Relaxed structures: P63/mmc YSF(0001) on F-43m InP(111)B

4 cells of YSF(0001) on 4 of InP(111)B, with [11-20] along [10-1]; the film is strained by +3.4% and +3.4% in the plane and −1.8% along its normal. The learned potential PET-MAD placed the film on the substrate, for up to three pairs of terminations. DFT then relaxed up to 6 Å on each side of the interface, with the rest of the substrate held and the rest of the film rigid, and the same atoms of each slab alone.

The interface (24 F, 28 In, 28 P, 24 S and 24 Y atoms), relaxed in r2SCAN+rVV10:
128
Lattice="8.3241 0 0 -4.162 7.2089 0 0 0 61.44" pbc="T T F"
In 4.173 2.575 6.707
In -2.222 5.916 6.705
In 2.248 5.921 6.705
P 0.015 0.289 6.822
P -1.818 3.456 6.821
P 1.844 3.461 6.818
P 0.013 7.205 6.89
In 0.009 0.018 9.41
In -2.058 3.595 9.41
In 2.071 3.595 9.407
In 0.01 7.208 9.5
P 2.083 1.206 10.298
P 6.259 1.204 10.298
P 0.007 4.796 10.298
P 4.169 4.805 10.279
In 2.081 1.202 12.838
In 6.243 1.202 12.838
In 0 4.806 12.838
In 4.162 4.806 12.838
P 0 2.403 13.688
P 4.162 2.403 13.688
P -2.081 6.007 13.688
P 2.081 6.007 13.688
In 0 2.403 16.237
In 4.162 2.403 16.237
In -2.081 6.007 16.237
In 2.081 6.007 16.237
P 0 0 17.086
P 4.162 0 17.086
P -2.081 3.604 17.086
P 2.081 3.604 17.086
In 0 0 19.635
In 4.162 0 19.635
In -2.081 3.604 19.635
In 2.081 3.604 19.635
P 2.081 1.202 20.484
P 6.243 1.202 20.484
P 0 4.806 20.484
P 4.162 4.806 20.484
In 2.081 1.202 23.033
In 6.243 1.202 23.033
In 0 4.806 23.033
In 4.162 4.806 23.033
P 0.021 2.403 23.899
P 4.148 2.396 23.879
P -2.084 6.014 23.858
P 2.082 6.006 23.891
In 4.203 2.296 26.423
In -2.19 6.062 26.397
In 2.197 6.143 26.439
In 0.002 2.271 26.461
P -2.074 3.592 27.12
P 2.138 3.662 27.229
P -0.007 7.117 27.341
P -4.15 7.207 27.576
In 2.04 3.615 29.717
Y 6.165 3.529 29.808
Y 3.248 0.209 29.903
F 1.653 1.533 29.882
F 4.41 2.184 29.943
F -0.063 3.813 29.924
F -2.145 5.643 29.98
S 2.359 3.578 32.199
S 0.208 7.062 32.324
S -3.882 7.096 32.413
S -1.878 3.461 32.49
Y 0.227 2.238 33.717
Y 2.372 5.949 33.702
Y 4.404 2.262 33.761
Y -1.893 5.897 33.806
S 2.325 1.127 35.123
S 6.461 1.089 35.121
S 0.286 4.685 35.1
S 4.34 4.651 35.127
Y 2.316 1.085 37.844
Y 6.478 1.085 37.844
F 0.234 2.286 37.846
F 4.396 2.286 37.846
F -1.847 3.488 37.844
F 2.315 3.488 37.844
Y 0.235 4.689 37.844
Y 4.397 4.689 37.844
F -1.847 5.891 37.846
F 2.315 5.891 37.846
F -3.928 7.092 37.844
F 0.234 7.092 37.844
S 2.315 1.085 40.572
S 6.478 1.085 40.572
S 0.234 4.689 40.572
S 4.396 4.689 40.572
Y 0.234 2.286 41.946
Y 4.396 2.286 41.946
Y -1.847 5.89 41.946
Y 2.315 5.89 41.946
S -1.846 3.488 43.318
S 2.316 3.488 43.318
S -3.927 7.092 43.318
S 0.235 7.092 43.318
F 2.316 1.085 46.045
F 6.478 1.085 46.045
F 0.235 2.286 46.048
F 4.397 2.286 46.048
Y -1.846 3.488 46.046
Y 2.316 3.488 46.046
F 0.235 4.689 46.045
F 4.397 4.689 46.045
F -1.846 5.891 46.048
F 2.316 5.891 46.048
Y -3.927 7.092 46.046
Y 0.235 7.092 46.046
S -1.847 3.488 48.774
S 2.315 3.488 48.774
S -3.928 7.092 48.774
S 0.234 7.092 48.774
Y 0.232 2.273 50.023
Y 2.313 5.877 50.023
Y 4.395 2.306 50.275
Y -1.848 5.91 50.275
S 6.549 0.994 51.571
S 2.248 1.199 51.585
S 0.306 4.599 51.571
S 4.329 4.804 51.585
Y 0.934 2.856 53.655
Y 3.015 6.46 53.655
F 0.34 0.743 54.201
F 2.421 4.347 54.201
F -0.605 3.475 54.72
F 1.476 7.08 54.72

The strained slab of P63/mmc YSF(0001) alone (24 F, 24 S and 24 Y atoms), relaxed in r2SCAN+rVV10:
72
Lattice="8.3241 0 0 -4.162 7.2089 0 0 0 40.32" pbc="T T F"
F -1.773 3.442 7.082
F 1.084 1.797 7.795
F 4.023 2.421 8.411
F -2.162 6.14 8.411
Y 5.459 4.069 8.56
Y 2.374 1.045 9.076
S 2.36 3.351 10.883
S -3.788 7.123 10.885
S 0.166 7.131 10.913
S -1.847 3.488 10.951
Y 2.329 5.883 12.167
Y 0.269 2.267 12.329
Y 4.409 2.259 12.398
Y -1.817 5.894 12.399
S 6.517 1.018 13.675
S 2.317 1.084 13.743
S 0.312 4.689 13.675
S 4.358 4.711 13.685
Y 2.344 1.07 16.427
Y 6.506 1.07 16.427
F 0.262 2.271 16.428
F 4.424 2.271 16.428
F -1.819 3.473 16.426
F 2.343 3.473 16.426
Y 0.263 4.674 16.427
Y 4.425 4.674 16.427
F -1.819 5.876 16.428
F 2.343 5.876 16.428
F -3.9 7.077 16.426
F 0.262 7.077 16.426
S 2.344 1.07 19.154
S 6.506 1.07 19.154
S 0.263 4.675 19.154
S 4.424 4.675 19.154
Y 0.262 2.271 20.528
Y 4.424 2.271 20.528
Y -1.819 5.875 20.528
Y 2.343 5.875 20.528
S -1.818 3.473 21.901
S 2.344 3.473 21.901
S -3.899 7.077 21.901
S 0.263 7.077 21.901
F 2.344 1.07 24.627
F 6.506 1.07 24.627
F 0.263 2.272 24.63
F 4.425 2.272 24.63
Y -1.818 3.473 24.628
Y 2.344 3.473 24.628
F 0.263 4.674 24.627
F 4.425 4.674 24.627
F -1.818 5.876 24.63
F 2.344 5.876 24.63
Y -3.899 7.078 24.628
Y 0.263 7.078 24.628
S -1.819 3.473 27.356
S 2.343 3.473 27.356
S -3.9 7.077 27.356
S 0.262 7.077 27.356
Y 0.26 2.258 28.605
Y 2.341 5.862 28.605
Y 4.423 2.291 28.857
Y -1.82 5.895 28.857
S 6.577 0.98 30.154
S 2.276 1.184 30.168
S 0.334 4.584 30.154
S 4.357 4.789 30.168
Y 0.962 2.841 32.237
Y 3.043 6.446 32.237
F 0.368 0.728 32.783
F 2.449 4.332 32.783
F -0.577 3.46 33.302
F 1.504 7.065 33.302

The interface (24 F, 28 In, 28 P, 24 S and 24 Y atoms), relaxed in r2SCAN+rVV10:
128
Lattice="8.3241 0 0 -4.162 7.2089 0 0 0 64" pbc="T T F"
P -2.079 6.01 7.043
In -2.077 3.839 8.611
In -3.952 7.098 8.617
In -0.203 7.091 8.618
P 6.247 1.202 9.2
In 2.088 3.614 9.502
P 2.087 1.191 9.791
P -0.014 4.817 9.791
P 4.189 4.822 9.792
In 6.242 1.203 11.98
In 2.081 1.203 12.317
In 0.002 4.806 12.316
In 4.161 4.806 12.318
P 0 2.403 13.077
P 4.162 2.403 13.077
P -2.081 6.007 13.077
P 2.081 6.007 13.077
In 0 2.403 15.626
In 4.162 2.403 15.626
In -2.081 6.007 15.626
In 2.081 6.007 15.626
P 0 0 16.475
P 4.162 0 16.475
P -2.081 3.604 16.475
P 2.081 3.604 16.475
In 0 0 19.024
In 4.162 0 19.024
In -2.081 3.604 19.024
In 2.081 3.604 19.024
P 2.081 1.202 19.873
P 6.243 1.202 19.873
P 0 4.806 19.873
P 4.162 4.806 19.873
In 2.081 1.202 22.422
In 6.243 1.202 22.422
In 0 4.806 22.422
In 4.162 4.806 22.422
P 0 2.403 23.272
P 4.162 2.403 23.272
P -2.081 6.007 23.272
P 2.081 6.007 23.272
In 4.124 2.348 25.837
In -0.059 2.4 25.815
In -2.097 6.03 25.818
In 1.993 6.056 25.824
P 2.019 3.631 26.624
P 6.197 3.625 26.643
P 4.113 7.206 26.574
P -0.065 7.177 26.842
In 8.208 0.032 29.089
In 2.325 3.399 29.109
In 5.851 3.578 29.156
In 3.938 0.213 29.507
F -1.189 5.264 29.84
P 6.191 1.241 30.081
P 3.957 4.914 30.201
P 1.777 1.299 30.263
F -0.275 6.668 31.726
Y -2.217 5.869 32.015
F -1.749 3.7 32.218
F 0.151 0.038 32.404
Y 6.79 1.467 32.847
S 4.625 2.461 34.462
S 2.34 6.337 34.51
S 0.222 2.52 34.566
S -1.83 6.133 34.663
Y 2.386 3.779 35.762
Y 0.276 0.145 36.036
Y 4.446 0.159 35.972
Y -1.798 3.75 36.044
S 2.366 1.444 37.295
S 0.361 4.921 37.302
S 4.368 4.91 37.31
S 6.511 1.345 37.379
F 0.273 2.553 40.05
F 4.435 2.553 40.05
F -1.808 6.157 40.05
F 2.354 6.157 40.05
F 0.273 0.15 40.052
F 4.435 0.15 40.052
Y 2.354 1.351 40.05
Y 6.516 1.351 40.05
F -1.808 3.754 40.052
F 2.354 3.754 40.052
Y 0.273 4.955 40.05
Y 4.435 4.955 40.05
S 2.354 1.351 42.778
S 6.516 1.351 42.778
S 0.273 4.956 42.778
S 4.435 4.956 42.778
Y 0.273 0.15 44.151
Y 4.434 0.15 44.151
Y -1.808 3.754 44.151
Y 2.354 3.754 44.151
S 0.273 2.552 45.524
S 4.435 2.552 45.524
S -1.808 6.157 45.524
S 2.354 6.157 45.524
F 0.273 0.149 48.254
F 4.435 0.149 48.254
F 2.354 1.351 48.251
F 6.516 1.351 48.251
Y 0.273 2.552 48.252
Y 4.435 2.552 48.252
F -1.808 3.754 48.254
F 2.354 3.754 48.254
F 0.273 4.955 48.251
F 4.435 4.955 48.251
Y -1.808 6.157 48.252
Y 2.354 6.157 48.252
S 0.273 2.553 50.98
S 4.435 2.553 50.98
S -1.808 6.157 50.98
S 2.354 6.157 50.98
Y -1.821 3.75 52.229
Y 2.341 3.75 52.229
Y 0.289 0.16 52.481
Y 4.451 0.16 52.481
S 2.419 1.467 53.791
S 6.581 1.467 53.791
S 0.23 4.848 53.777
S 4.392 4.848 53.777
Y -0.965 3.433 55.86
Y 3.197 3.433 55.86
F 1.07 2.891 56.406
F 5.232 2.891 56.406
F -1.198 5.076 56.926
F 2.964 5.076 56.926
